Relaxed structures from a DFT study of the fcc Rh(111) / 7.1 C atoms per nm² / fcc Rh(111) junction

They can include metastable forms and reference structures, such as a clean host or a free molecule. Learned potentials proposed many of the starting structures, and made any amorphous part.

The stack (4 C and 90 Rh atoms), relaxed in r2SCAN under constraints:
94
Lattice="8.0623 0 0 -4.0312 6.9822 0 0 0 34" pbc="T T F"
Rh 0 1.552 6.5
Rh 2.687 1.552 6.5
Rh 5.375 1.552 6.5
Rh -1.344 3.879 6.5
Rh 1.344 3.879 6.5
Rh 4.031 3.879 6.5
Rh -2.687 6.206 6.5
Rh 0 6.206 6.5
Rh 2.687 6.206 6.5
Rh 1.344 0.776 8.694
Rh 4.031 0.776 8.694
Rh 6.719 0.776 8.694
Rh 0 3.103 8.694
Rh 2.687 3.103 8.694
Rh 5.375 3.103 8.694
Rh -1.344 5.431 8.694
Rh 1.344 5.431 8.694
Rh 4.031 5.431 8.694
Rh -1.343 2.327 10.865
Rh 1.342 2.326 10.862
Rh 4.032 2.328 10.863
Rh -0.001 4.654 10.865
Rh 2.688 4.655 10.865
Rh 5.375 4.652 10.865
Rh -1.343 6.979 10.863
Rh 1.345 6.98 10.864
Rh 4.03 6.981 10.864
Rh 2.687 1.551 13.037
Rh 5.374 1.554 13.044
Rh 1.341 3.875 13.043
Rh -2.684 6.206 13.044
Rh 0 1.56 13.063
Rh -1.344 3.878 13.076
Rh 4.039 3.873 13.063
Rh -0.008 6.201 13.062
Rh 2.688 6.206 13.055
Rh 4.047 0.746 15.284
Rh 1.311 0.773 15.286
Rh 6.758 0.752 15.281
Rh -0.038 3.099 15.31
Rh 2.703 3.128 15.286
Rh 5.392 3.134 15.312
Rh -1.324 5.396 15.31
Rh 3.994 5.405 15.281
Rh 1.342 5.472 15.282
C 2.688 1.548 16.559
C 5.481 1.547 16.561
C 1.29 3.968 16.562
C -2.741 6.111 16.561
Rh -1.305 2.341 17.826
Rh 1.311 2.321 17.817
Rh 4.047 2.349 17.819
Rh 5.373 4.606 17.823
Rh -0.038 4.672 17.826
Rh 2.707 4.68 17.794
Rh -1.328 6.949 17.817
Rh 1.361 6.943 17.791
Rh 3.993 6.978 17.793
Rh 2.687 6.196 20.043
Rh -0.002 1.536 20.058
Rh 2.687 1.542 20.079
Rh 5.373 1.537 20.072
Rh -1.344 3.868 20.065
Rh 1.347 3.868 20.073
Rh 4.027 3.873 20.059
Rh -2.691 6.199 20.073
Rh 0.005 6.198 20.058
Rh 1.342 2.316 22.262
Rh 4.03 2.319 22.262
Rh 6.72 2.316 22.263
Rh 0 4.648 22.263
Rh 2.687 4.648 22.264
Rh 5.372 4.644 22.263
Rh -1.342 6.971 22.261
Rh 1.345 6.971 22.264
Rh 4.028 6.971 22.264
Rh 1.343 0.767 24.428
Rh 4.031 0.767 24.428
Rh 6.718 0.767 24.428
Rh -0.001 3.094 24.428
Rh 2.687 3.094 24.428
Rh 5.374 3.094 24.428
Rh -1.344 5.421 24.428
Rh 1.343 5.421 24.428
Rh 4.031 5.421 24.428
Rh -0.001 1.543 26.622
Rh 2.687 1.543 26.622
Rh 5.374 1.543 26.622
Rh -1.344 3.87 26.622
Rh 1.343 3.87 26.622
Rh 4.031 3.87 26.622
Rh -2.688 6.197 26.622
Rh -0.001 6.197 26.622
Rh 2.687 6.197 26.622

The stack (4 C and 90 Rh atoms), relaxed in r2SCAN under constraints:
94
Lattice="8.0623 0 0 -4.0312 6.9822 0 0 0 34" pbc="T T F"
Rh 0 1.552 6.5
Rh 2.687 1.552 6.5
Rh 5.375 1.552 6.5
Rh -1.344 3.879 6.5
Rh 1.344 3.879 6.5
Rh 4.031 3.879 6.5
Rh -2.687 6.206 6.5
Rh 0 6.206 6.5
Rh 2.687 6.206 6.5
Rh 1.344 0.776 8.694
Rh 4.031 0.776 8.694
Rh 6.719 0.776 8.694
Rh 0 3.103 8.694
Rh 2.687 3.103 8.694
Rh 5.375 3.103 8.694
Rh -1.344 5.431 8.694
Rh 1.344 5.431 8.694
Rh 4.031 5.431 8.694
Rh 2.677 0.001 10.841
Rh -1.342 2.334 10.849
Rh 1.342 2.328 10.84
Rh 4.033 2.333 10.87
Rh -2.687 4.654 10.864
Rh -0.009 4.655 10.865
Rh 2.694 4.653 10.868
Rh 1.344 6.981 10.856
Rh 4.032 6.978 10.874
Rh 2.743 1.52 13.036
Rh 1.336 3.957 13.035
Rh -0.017 6.217 13.047
Rh -0.068 1.515 13.054
Rh 5.384 1.552 13.068
Rh -1.365 3.883 13.068
Rh 4.062 3.885 13.07
Rh -2.685 6.179 13.053
Rh 2.685 6.215 13.095
C 1.329 2.35 14.218
Rh 4.11 0.742 15.344
Rh 5.417 3.015 15.349
Rh -1.29 5.383 15.338
Rh 1.343 5.436 15.318
Rh 4.017 5.429 15.348
Rh 1.295 0.724 15.424
Rh 6.7 0.762 15.444
Rh 2.753 3.056 15.431
Rh -0.025 3.076 15.492
C 2.755 0.072 16.629
C 5.399 4.571 16.611
C 2.56 4.658 16.649
Rh -0.065 1.542 17.799
Rh 5.36 1.524 17.775
Rh 2.646 6.264 17.834
Rh 2.658 1.577 17.893
Rh -1.341 3.822 17.87
Rh 1.247 3.823 17.873
Rh 3.998 3.832 17.88
Rh -2.732 6.214 17.861
Rh 0.014 6.177 17.853
Rh 6.671 2.302 20.046
Rh 1.3 6.969 20.049
Rh 1.296 2.298 20.069
Rh 4.004 2.3 20.062
Rh -0.048 4.647 20.069
Rh 2.648 4.643 20.088
Rh 5.334 4.643 20.107
Rh -1.382 6.958 20.098
Rh 3.99 6.964 20.058
Rh 1.3 0.758 22.264
Rh 3.994 0.758 22.266
Rh 6.679 0.756 22.262
Rh -0.041 3.08 22.263
Rh 2.645 3.081 22.266
Rh 5.335 3.078 22.265
Rh -1.38 5.407 22.274
Rh 1.304 5.412 22.264
Rh 3.989 5.413 22.271
Rh -0.039 1.533 24.436
Rh 2.648 1.533 24.436
Rh 5.335 1.533 24.436
Rh -1.383 3.86 24.436
Rh 1.304 3.86 24.436
Rh 3.992 3.86 24.436
Rh -2.727 6.188 24.436
Rh -0.039 6.188 24.436
Rh 2.648 6.188 24.436
Rh 1.304 2.309 26.63
Rh 3.992 2.309 26.63
Rh 6.679 2.309 26.63
Rh -0.039 4.636 26.63
Rh 2.648 4.636 26.63
Rh 5.335 4.636 26.63
Rh -1.383 6.963 26.63
Rh 1.304 6.963 26.63
Rh 3.992 6.963 26.63

The stack (4 C and 90 Rh atoms), relaxed in r2SCAN under constraints:
94
Lattice="8.0623 0 0 -4.0312 6.9822 0 0 0 34" pbc="T T F"
Rh 0 1.552 6.5
Rh 2.687 1.552 6.5
Rh 5.375 1.552 6.5
Rh -1.344 3.879 6.5
Rh 1.344 3.879 6.5
Rh 4.031 3.879 6.5
Rh -2.687 6.206 6.5
Rh 0 6.206 6.5
Rh 2.687 6.206 6.5
Rh 1.344 0.776 8.694
Rh 4.031 0.776 8.694
Rh 6.719 0.776 8.694
Rh 0 3.103 8.694
Rh 2.687 3.103 8.694
Rh 5.375 3.103 8.694
Rh -1.344 5.431 8.694
Rh 1.344 5.431 8.694
Rh 4.031 5.431 8.694
Rh 5.376 0 10.866
Rh 8.06 0 10.864
Rh 1.343 2.325 10.863
Rh 4.033 2.325 10.864
Rh 6.718 2.323 10.864
Rh 0.002 4.657 10.863
Rh 2.687 4.657 10.864
Rh 5.373 4.652 10.857
Rh -1.34 6.981 10.863
Rh 2.689 1.548 13.039
Rh -1.344 3.883 13.036
Rh 1.341 3.88 13.04
Rh -2.684 6.204 13.035
Rh -0.008 1.546 13.068
Rh 5.385 1.55 13.075
Rh 4.042 3.884 13.054
Rh -0.004 6.203 13.066
Rh 2.691 6.215 13.075
Rh 4.094 0.749 15.309
Rh 1.313 0.78 15.283
Rh -0.009 3.07 15.281
Rh 2.718 3.119 15.277
Rh 5.342 3.064 15.274
Rh -1.338 5.431 15.3
Rh 3.983 5.418 15.274
Rh 1.354 5.495 15.311
Rh 6.694 0.761 15.373
C 2.768 1.537 16.552
C -1.409 3.779 16.551
C 1.372 3.952 16.552
C -2.804 6.194 16.552
Rh 1.332 6.97 17.73
Rh 6.672 2.236 17.793
Rh 1.301 2.299 17.803
Rh 4.043 2.313 17.829
Rh 5.308 4.612 17.826
Rh -0.028 4.661 17.823
Rh 2.684 4.666 17.829
Rh -1.349 6.951 17.821
Rh 3.932 6.981 17.795
Rh -0.033 1.528 20.038
Rh 5.334 1.516 20.028
Rh 3.983 3.847 20.05
Rh -0.028 6.184 20.036
Rh 2.641 6.18 20.028
Rh 2.647 1.527 20.068
Rh 1.307 3.848 20.067
Rh -1.378 3.85 20.064
Rh -2.725 6.183 20.065
Rh 1.303 0.75 22.24
Rh 3.997 0.748 22.239
Rh 6.68 0.748 22.237
Rh -0.039 3.074 22.24
Rh 2.652 3.079 22.246
Rh 5.338 3.073 22.239
Rh -1.38 5.405 22.241
Rh 1.307 5.408 22.24
Rh 3.992 5.406 22.239
Rh 1.307 2.3 24.409
Rh 3.994 2.3 24.409
Rh 6.682 2.3 24.409
Rh -0.037 4.627 24.409
Rh 2.65 4.627 24.409
Rh 5.338 4.627 24.409
Rh -1.381 6.955 24.409
Rh 1.307 6.955 24.409
Rh 3.994 6.955 24.409
Rh -0.037 1.524 26.603
Rh 2.65 1.524 26.603
Rh 5.338 1.524 26.603
Rh -1.381 3.852 26.603
Rh 1.307 3.852 26.603
Rh 3.994 3.852 26.603
Rh -2.725 6.179 26.603
Rh -0.037 6.179 26.603
Rh 2.65 6.179 26.603

The stack (4 C and 89 Rh atoms), relaxed in r2SCAN under constraints:
93
Lattice="8.0623 0 0 -4.0312 6.9822 0 0 0 34" pbc="T T F"
Rh 0 1.552 6.5
Rh 2.687 1.552 6.5
Rh 5.375 1.552 6.5
Rh -1.344 3.879 6.5
Rh 1.344 3.879 6.5
Rh 4.031 3.879 6.5
Rh -2.687 6.206 6.5
Rh 0 6.206 6.5
Rh 2.687 6.206 6.5
Rh 1.344 0.776 8.694
Rh 4.031 0.776 8.694
Rh 6.719 0.776 8.694
Rh 0 3.103 8.694
Rh 2.687 3.103 8.694
Rh 5.375 3.103 8.694
Rh -1.344 5.431 8.694
Rh 1.344 5.431 8.694
Rh 4.031 5.431 8.694
Rh -1.335 2.331 10.82
Rh 0.004 4.648 10.836
Rh 1.341 2.329 10.874
Rh 4.032 2.34 10.871
Rh -2.687 4.654 10.856
Rh 2.695 4.663 10.859
Rh -1.355 6.978 10.869
Rh 1.365 6.975 10.86
Rh 4.029 6.974 10.859
Rh 5.33 1.527 13.031
Rh 0.005 6.273 13.03
Rh 0.049 1.518 13.076
Rh 2.695 1.549 13.111
Rh 1.416 3.84 13.083
Rh -1.343 3.876 13.07
Rh 4.031 3.908 13.104
Rh -2.719 6.199 13.085
Rh 2.729 6.182 13.114
C 0.077 4.722 14.227
C 6.684 2.255 14.251
Rh 1.273 0.805 15.364
Rh 4.047 0.758 15.363
Rh 2.692 3.106 15.368
Rh -1.365 5.281 15.432
Rh 4.001 5.398 15.384
Rh 6.715 0.721 15.466
Rh 5.355 3.07 15.479
Rh 1.397 5.392 15.478
C 1.275 2.407 16.535
C -1.333 6.914 16.55
Rh -0.084 1.573 17.72
Rh 5.378 1.584 17.726
Rh -1.392 3.868 17.739
Rh 1.313 3.95 17.739
Rh 4.035 3.917 17.718
Rh 2.692 6.218 17.743
Rh 2.702 1.599 17.774
Rh -2.755 6.175 17.755
Rh 0.051 6.193 17.783
Rh 5.375 0.026 19.941
Rh -1.347 2.342 19.942
Rh 4.029 2.352 19.943
Rh -2.696 4.672 19.948
Rh -0.016 4.663 19.94
Rh 0.002 0.022 19.968
Rh 2.673 0.02 19.978
Rh 1.334 2.342 19.973
Rh 2.687 4.668 19.959
Rh -0.009 3.117 22.147
Rh 4.03 5.441 22.146
Rh 1.338 0.788 22.16
Rh 4.031 0.789 22.154
Rh 6.71 0.787 22.155
Rh 2.684 3.118 22.155
Rh 5.369 3.114 22.151
Rh -1.344 5.441 22.152
Rh 1.341 5.442 22.153
Rh -0.006 1.566 24.323
Rh 2.682 1.566 24.323
Rh 5.369 1.566 24.323
Rh -1.35 3.894 24.323
Rh 1.338 3.894 24.323
Rh 4.025 3.894 24.323
Rh -2.693 6.221 24.323
Rh -0.006 6.221 24.323
Rh 2.682 6.221 24.323
Rh -0.006 0.015 26.517
Rh 2.682 0.015 26.517
Rh 5.369 0.015 26.517
Rh -1.35 2.342 26.517
Rh 1.338 2.342 26.517
Rh 4.025 2.342 26.517
Rh -2.693 4.669 26.517
Rh -0.006 4.669 26.517
Rh 2.682 4.669 26.517

One of the parted halves (2 C and 36 Rh atoms), relaxed in r2SCAN with the first 18 atoms held:
38
Lattice="8.0623 0 0 -4.0312 6.9822 0 0 0 34" pbc="T T F"
Rh 0 1.552 6.5
Rh 2.687 1.552 6.5
Rh 5.375 1.552 6.5
Rh -1.344 3.879 6.5
Rh 1.344 3.879 6.5
Rh 4.031 3.879 6.5
Rh -2.687 6.206 6.5
Rh 0 6.206 6.5
Rh 2.687 6.206 6.5
Rh 1.344 0.776 8.694
Rh 4.031 0.776 8.694
Rh 6.719 0.776 8.694
Rh 0 3.103 8.694
Rh 2.687 3.103 8.694
Rh 5.375 3.103 8.694
Rh -1.344 5.431 8.694
Rh 1.344 5.431 8.694
Rh 4.031 5.431 8.694
Rh 2.688 0 10.82
Rh -1.342 2.327 10.835
Rh 2.689 4.656 10.828
Rh 1.353 2.322 10.857
Rh 4.023 2.323 10.857
Rh -2.688 4.665 10.855
Rh 0.002 4.664 10.857
Rh -4.024 6.976 10.856
Rh 1.337 6.975 10.856
Rh -0.039 1.576 13.02
Rh 5.415 1.577 13.021
Rh -1.344 3.838 13.022
Rh 2.689 1.6 13.077
Rh 1.283 3.846 13.103
Rh 4.094 3.846 13.105
Rh -2.727 6.185 13.073
Rh 0.04 6.186 13.074
Rh 2.688 6.281 13.108
C 2.686 0.002 14.048
C 2.688 4.658 14.064

One of the parted halves (2 C and 54 Rh atoms), relaxed in r2SCAN with the first 18 atoms held:
56
Lattice="8.0623 0 0 -4.0312 6.9822 0 0 0 34" pbc="T T F"
Rh 0.016 1.555 24.431
Rh 2.704 1.555 24.431
Rh 5.391 1.555 24.431
Rh -1.327 3.882 24.431
Rh 1.36 3.882 24.431
Rh 4.047 3.882 24.431
Rh -2.671 6.21 24.431
Rh 0.016 6.21 24.431
Rh 2.704 6.21 24.431
Rh 0.016 0.003 26.626
Rh 2.704 0.003 26.626
Rh 5.391 0.003 26.626
Rh -1.327 2.331 26.626
Rh 1.36 2.331 26.626
Rh 4.047 2.331 26.626
Rh -2.671 4.658 26.626
Rh 0.016 4.658 26.626
Rh 2.704 4.658 26.626
C 1.361 3.886 14.661
C -2.671 6.216 14.678
Rh -0.042 3.077 15.63
Rh 2.763 3.077 15.629
Rh 1.361 5.505 15.63
Rh 1.361 0.829 15.656
Rh 4.085 0.805 15.709
Rh 6.698 0.805 15.709
Rh 5.392 3.069 15.709
Rh -1.288 5.415 15.656
Rh 4.009 5.415 15.656
Rh 0.024 1.552 17.865
Rh 2.697 1.552 17.866
Rh 5.391 1.555 17.877
Rh -1.326 3.892 17.866
Rh 1.36 3.884 17.893
Rh 4.047 3.892 17.866
Rh -2.671 6.21 17.897
Rh 0.011 6.205 17.867
Rh 2.71 6.205 17.867
Rh 1.36 2.328 20.045
Rh 0.014 4.659 20.045
Rh 2.706 4.659 20.045
Rh 0.014 0.005 20.058
Rh 2.706 0.005 20.058
Rh 5.391 0.008 20.055
Rh -1.33 2.329 20.053
Rh 4.05 2.329 20.053
Rh -2.671 4.655 20.058
Rh 1.36 0.78 22.257
Rh 4.048 0.778 22.258
Rh 6.734 0.778 22.258
Rh 0.02 3.108 22.265
Rh 2.7 3.108 22.265
Rh 5.391 3.105 22.258
Rh -1.325 5.432 22.256
Rh 1.36 5.43 22.265
Rh 4.045 5.432 22.256

One of the parted halves (3 C and 36 Rh atoms), relaxed in r2SCAN with the first 18 atoms held:
39
Lattice="8.0623 0 0 -4.0312 6.9822 0 0 0 34" pbc="T T F"
Rh 0 1.552 6.5
Rh 2.687 1.552 6.5
Rh 5.375 1.552 6.5
Rh -1.344 3.879 6.5
Rh 1.344 3.879 6.5
Rh 4.031 3.879 6.5
Rh -2.687 6.206 6.5
Rh 0 6.206 6.5
Rh 2.687 6.206 6.5
Rh 1.344 0.776 8.694
Rh 4.031 0.776 8.694
Rh 6.719 0.776 8.694
Rh 0 3.103 8.694
Rh 2.687 3.103 8.694
Rh 5.375 3.103 8.694
Rh -1.344 5.431 8.694
Rh 1.344 5.431 8.694
Rh 4.031 5.431 8.694
Rh 5.375 0.001 10.82
Rh 1.344 2.328 10.82
Rh -2.688 4.655 10.82
Rh -1.344 2.326 10.866
Rh 4.031 2.326 10.866
Rh 0 4.653 10.866
Rh 2.687 4.653 10.866
Rh -1.344 6.981 10.866
Rh 4.031 6.981 10.866
Rh -0.033 1.533 13.093
Rh 2.72 1.533 13.093
Rh 5.375 1.595 13.096
Rh -1.311 3.86 13.093
Rh 1.344 3.923 13.097
Rh 3.998 3.861 13.093
Rh -2.688 6.25 13.097
Rh -0.033 6.188 13.093
Rh 2.721 6.188 13.092
C 5.375 0.005 14.088
C 1.343 2.332 14.087
C -2.687 4.658 14.088

One of the parted halves (1 C and 54 Rh atoms), relaxed in r2SCAN with the first 18 atoms held:
55
Lattice="8.0623 0 0 -4.0312 6.9822 0 0 0 34" pbc="T T F"
Rh 0.016 1.555 24.431
Rh 2.704 1.555 24.431
Rh 5.391 1.555 24.431
Rh -1.327 3.882 24.431
Rh 1.36 3.882 24.431
Rh 4.047 3.882 24.431
Rh -2.671 6.21 24.431
Rh 0.016 6.21 24.431
Rh 2.704 6.21 24.431
Rh 0.016 0.003 26.626
Rh 2.704 0.003 26.626
Rh 5.391 0.003 26.626
Rh -1.327 2.331 26.626
Rh 1.36 2.331 26.626
Rh 4.047 2.331 26.626
Rh -2.671 4.658 26.626
Rh 0.016 4.658 26.626
Rh 2.704 4.658 26.626
C -1.327 3.89 14.702
Rh 0.081 3.073 15.646
Rh 5.328 3.073 15.646
Rh -1.327 5.515 15.645
Rh 6.736 0.743 15.73
Rh 1.357 0.783 15.699
Rh 4.052 0.782 15.699
Rh 2.705 3.117 15.7
Rh 1.396 5.459 15.729
Rh 4.012 5.459 15.728
Rh 0.014 1.562 17.869
Rh 2.704 1.555 17.866
Rh 5.395 1.561 17.869
Rh -1.327 3.883 17.895
Rh 1.353 3.883 17.87
Rh 4.056 3.883 17.87
Rh -2.666 6.203 17.87
Rh 0.013 6.203 17.87
Rh 2.705 6.209 17.878
Rh 2.704 0.006 20.045
Rh -1.327 2.326 20.046
Rh 1.362 2.33 20.044
Rh 4.047 2.33 20.044
Rh -2.674 4.66 20.048
Rh 0.02 4.66 20.048
Rh 0.016 0.003 20.056
Rh 5.392 0.003 20.056
Rh 2.704 4.659 20.056
Rh 1.364 0.78 22.264
Rh 4.044 0.78 22.264
Rh 6.735 0.78 22.255
Rh 0.016 3.106 22.262
Rh 2.704 3.102 22.264
Rh 5.392 3.106 22.261
Rh -1.327 5.433 22.262
Rh 1.358 5.432 22.255
Rh 4.05 5.432 22.255

One of the parted halves (1 C and 36 Rh atoms), relaxed in r2SCAN with the first 18 atoms held:
37
Lattice="8.0623 0 0 -4.0312 6.9822 0 0 0 34" pbc="T T F"
Rh 0 1.552 6.5
Rh 2.687 1.552 6.5
Rh 5.375 1.552 6.5
Rh -1.344 3.879 6.5
Rh 1.344 3.879 6.5
Rh 4.031 3.879 6.5
Rh -2.687 6.206 6.5
Rh 0 6.206 6.5
Rh 2.687 6.206 6.5
Rh 1.344 0.776 8.694
Rh 4.031 0.776 8.694
Rh 6.719 0.776 8.694
Rh 0 3.103 8.694
Rh 2.687 3.103 8.694
Rh 5.375 3.103 8.694
Rh -1.344 5.431 8.694
Rh 1.344 5.431 8.694
Rh 4.031 5.431 8.694
Rh 0.004 0.005 10.847
Rh 2.684 0.005 10.847
Rh 5.375 0 10.849
Rh -1.337 2.327 10.846
Rh 1.343 2.327 10.826
Rh 4.024 2.327 10.846
Rh 0.003 4.648 10.847
Rh 2.684 4.648 10.847
Rh -2.688 4.654 10.832
Rh 5.375 1.561 13.028
Rh -1.381 3.9 12.997
Rh 4.069 3.9 12.997
Rh -2.687 6.165 12.997
Rh -0.005 6.206 13.027
Rh 2.692 6.206 13.027
Rh -0.066 1.515 13.08
Rh 2.753 1.515 13.08
Rh 1.344 3.961 13.085
C 1.343 2.332 14.018

One of the parted halves (3 C and 54 Rh atoms), relaxed in r2SCAN with the first 18 atoms held:
57
Lattice="8.0623 0 0 -4.0312 6.9822 0 0 0 34" pbc="T T F"
Rh 0.016 1.555 24.431
Rh 2.704 1.555 24.431
Rh 5.391 1.555 24.431
Rh -1.327 3.882 24.431
Rh 1.36 3.882 24.431
Rh 4.047 3.882 24.431
Rh -2.671 6.21 24.431
Rh 0.016 6.21 24.431
Rh 2.704 6.21 24.431
Rh 0.016 0.003 26.626
Rh 2.704 0.003 26.626
Rh 5.391 0.003 26.626
Rh -1.327 2.331 26.626
Rh 1.36 2.331 26.626
Rh 4.047 2.331 26.626
Rh -2.671 4.658 26.626
Rh 0.016 4.658 26.626
Rh 2.704 4.658 26.626
C 5.392 1.561 14.643
C 1.362 3.888 14.641
C -2.67 6.216 14.642
Rh 1.361 0.824 15.64
Rh 4.015 0.763 15.641
Rh 6.77 0.763 15.642
Rh -0.016 3.091 15.641
Rh 2.738 3.091 15.64
Rh 5.393 3.152 15.64
Rh -1.292 5.418 15.642
Rh 4.015 5.418 15.642
Rh 1.362 5.479 15.64
Rh 0.018 1.557 17.863
Rh 2.705 1.557 17.863
Rh 5.393 1.558 17.897
Rh -1.326 3.884 17.863
Rh 1.361 3.885 17.897
Rh 4.05 3.884 17.863
Rh -2.67 6.212 17.897
Rh 0.018 6.211 17.863
Rh 2.704 6.211 17.863
Rh 0.017 0.005 20.055
Rh 2.705 0.005 20.055
Rh 5.393 0.004 20.057
Rh -1.326 2.333 20.055
Rh 1.361 2.331 20.057
Rh 4.048 2.332 20.055
Rh -2.67 4.659 20.057
Rh 0.018 4.66 20.056
Rh 2.705 4.66 20.055
Rh 1.361 0.778 22.26
Rh 4.048 0.778 22.259
Rh 6.736 0.778 22.26
Rh 0.017 3.106 22.26
Rh 2.704 3.106 22.26
Rh 5.392 3.106 22.261
Rh -1.327 5.433 22.259
Rh 1.361 5.433 22.261
Rh 4.048 5.433 22.259

One of the parted halves (2 C and 36 Rh atoms), relaxed in r2SCAN with the first 18 atoms held:
38
Lattice="8.0623 0 0 -4.0312 6.9822 0 0 0 34" pbc="T T F"
Rh 0 1.552 6.5
Rh 2.687 1.552 6.5
Rh 5.375 1.552 6.5
Rh -1.344 3.879 6.5
Rh 1.344 3.879 6.5
Rh 4.031 3.879 6.5
Rh -2.687 6.206 6.5
Rh 0 6.206 6.5
Rh 2.687 6.206 6.5
Rh 1.344 0.776 8.694
Rh 4.031 0.776 8.694
Rh 6.719 0.776 8.694
Rh 0 3.103 8.694
Rh 2.687 3.103 8.694
Rh 5.375 3.103 8.694
Rh -1.344 5.431 8.694
Rh 1.344 5.431 8.694
Rh 4.031 5.431 8.694
Rh 0 0 10.828
Rh 4.031 2.328 10.819
Rh 0 4.655 10.834
Rh 2.686 0.009 10.855
Rh 5.375 0.009 10.855
Rh 1.35 2.321 10.855
Rh 6.712 2.321 10.855
Rh 2.695 4.651 10.855
Rh 5.367 4.65 10.855
Rh -1.304 3.904 13.021
Rh 1.304 3.904 13.021
Rh 0 6.165 13.022
Rh 2.647 1.531 13.072
Rh 5.415 1.531 13.071
Rh 0 1.627 13.105
Rh 4.031 3.929 13.075
Rh -2.625 6.174 13.102
Rh 2.626 6.175 13.101
C 4.031 2.332 14.044
C 0.001 0.004 14.061

One of the parted halves (2 C and 54 Rh atoms), relaxed in r2SCAN with the first 18 atoms held:
56
Lattice="8.0623 0 0 -4.0312 6.9822 0 0 0 34" pbc="T T F"
Rh 0.016 1.555 24.431
Rh 2.704 1.555 24.431
Rh 5.391 1.555 24.431
Rh -1.327 3.882 24.431
Rh 1.36 3.882 24.431
Rh 4.047 3.882 24.431
Rh -2.671 6.21 24.431
Rh 0.016 6.21 24.431
Rh 2.704 6.21 24.431
Rh 0.016 0.003 26.626
Rh 2.704 0.003 26.626
Rh 5.391 0.003 26.626
Rh -1.327 2.331 26.626
Rh 1.36 2.331 26.626
Rh 4.047 2.331 26.626
Rh -2.671 4.658 26.626
Rh 0.016 4.658 26.626
Rh 2.704 4.658 26.626
C 0.015 1.56 14.678
C 0.014 6.213 14.663
Rh 4.045 0.85 15.63
Rh -1.388 5.402 15.632
Rh 1.417 5.402 15.628
Rh 1.396 0.757 15.657
Rh 6.694 0.758 15.655
Rh 2.737 3.13 15.71
Rh 5.352 3.13 15.71
Rh 0.014 3.155 15.657
Rh 4.045 5.394 15.708
Rh 2.696 1.55 17.867
Rh 5.395 1.549 17.866
Rh 0.014 1.554 17.898
Rh -1.322 3.879 17.866
Rh 1.351 3.879 17.864
Rh 4.046 3.882 17.877
Rh -2.673 6.218 17.866
Rh 0.014 6.211 17.892
Rh 2.702 6.219 17.865
Rh 2.7 0.004 20.044
Rh 5.392 0.005 20.044
Rh 0.016 4.656 20.044
Rh 0.015 0 20.059
Rh -1.331 2.333 20.058
Rh 1.36 2.333 20.058
Rh 4.047 2.335 20.055
Rh -2.676 4.656 20.054
Rh 2.705 4.657 20.052
Rh 1.361 0.778 22.257
Rh 4.047 0.775 22.264
Rh 6.732 0.777 22.256
Rh 0.016 3.107 22.257
Rh 2.703 3.106 22.258
Rh 5.39 3.106 22.258
Rh -1.325 5.435 22.264
Rh 1.356 5.435 22.264
Rh 4.047 5.433 22.258

One of the parted halves (3 C and 36 Rh atoms), relaxed in r2SCAN with the first 18 atoms held:
39
Lattice="8.0623 0 0 -4.0312 6.9822 0 0 0 34" pbc="T T F"
Rh 0 1.552 6.5
Rh 2.687 1.552 6.5
Rh 5.375 1.552 6.5
Rh -1.344 3.879 6.5
Rh 1.344 3.879 6.5
Rh 4.031 3.879 6.5
Rh -2.687 6.206 6.5
Rh 0 6.206 6.5
Rh 2.687 6.206 6.5
Rh 1.344 0.776 8.694
Rh 4.031 0.776 8.694
Rh 6.719 0.776 8.694
Rh 0 3.103 8.694
Rh 2.687 3.103 8.694
Rh 5.375 3.103 8.694
Rh -1.344 5.431 8.694
Rh 1.344 5.431 8.694
Rh 4.031 5.431 8.694
Rh 0 0.001 10.82
Rh 4.031 2.328 10.82
Rh 0 4.655 10.82
Rh -1.344 2.326 10.866
Rh 1.344 2.326 10.866
Rh -2.687 4.653 10.866
Rh 2.688 4.653 10.866
Rh -1.344 6.981 10.866
Rh 1.344 6.981 10.866
Rh 2.655 1.533 13.093
Rh 5.409 1.533 13.094
Rh 0.001 1.595 13.098
Rh -1.376 3.86 13.093
Rh 1.377 3.86 13.093
Rh 4.032 3.923 13.098
Rh -2.654 6.188 13.094
Rh 0.001 6.25 13.097
Rh 2.655 6.188 13.094
C 0.001 0.004 14.089
C 4.032 2.331 14.088
C 0.001 4.659 14.087

One of the parted halves (1 C and 54 Rh atoms), relaxed in r2SCAN with the first 18 atoms held:
55
Lattice="8.0623 0 0 -4.0312 6.9822 0 0 0 34" pbc="T T F"
Rh 0.016 1.555 24.431
Rh 2.704 1.555 24.431
Rh 5.391 1.555 24.431
Rh -1.327 3.882 24.431
Rh 1.36 3.882 24.431
Rh 4.047 3.882 24.431
Rh -2.671 6.21 24.431
Rh 0.016 6.21 24.431
Rh 2.704 6.21 24.431
Rh 0.016 0.003 26.626
Rh 2.704 0.003 26.626
Rh 5.391 0.003 26.626
Rh -1.327 2.331 26.626
Rh 1.36 2.331 26.626
Rh 4.047 2.331 26.626
Rh -2.671 4.658 26.626
Rh 0.016 4.658 26.626
Rh 2.704 4.658 26.626
C 0.014 6.217 14.702
Rh 4.044 0.86 15.644
Rh -1.395 5.4 15.646
Rh 1.421 5.4 15.645
Rh 1.32 0.804 15.729
Rh 6.767 0.804 15.729
Rh 0.013 3.071 15.73
Rh 2.696 3.11 15.699
Rh 5.392 3.11 15.699
Rh 4.044 5.444 15.7
Rh 2.705 1.548 17.87
Rh 5.384 1.548 17.87
Rh 0.013 1.554 17.878
Rh -1.327 3.889 17.869
Rh 1.354 3.888 17.869
Rh 4.045 3.882 17.866
Rh -2.667 6.21 17.87
Rh 0.013 6.21 17.895
Rh 2.693 6.209 17.87
Rh 2.698 0.005 20.048
Rh 5.393 0.005 20.048
Rh 4.045 2.333 20.045
Rh -2.675 4.656 20.044
Rh 0.014 4.654 20.047
Rh 2.703 4.657 20.044
Rh 0.014 0.004 20.057
Rh -1.329 2.331 20.056
Rh 1.358 2.33 20.056
Rh 1.361 0.777 22.255
Rh 4.046 0.778 22.262
Rh 6.732 0.777 22.255
Rh 0.015 3.108 22.255
Rh 2.706 3.107 22.264
Rh 5.387 3.107 22.264
Rh -1.328 5.433 22.261
Rh 1.359 5.433 22.262
Rh 4.047 5.43 22.264
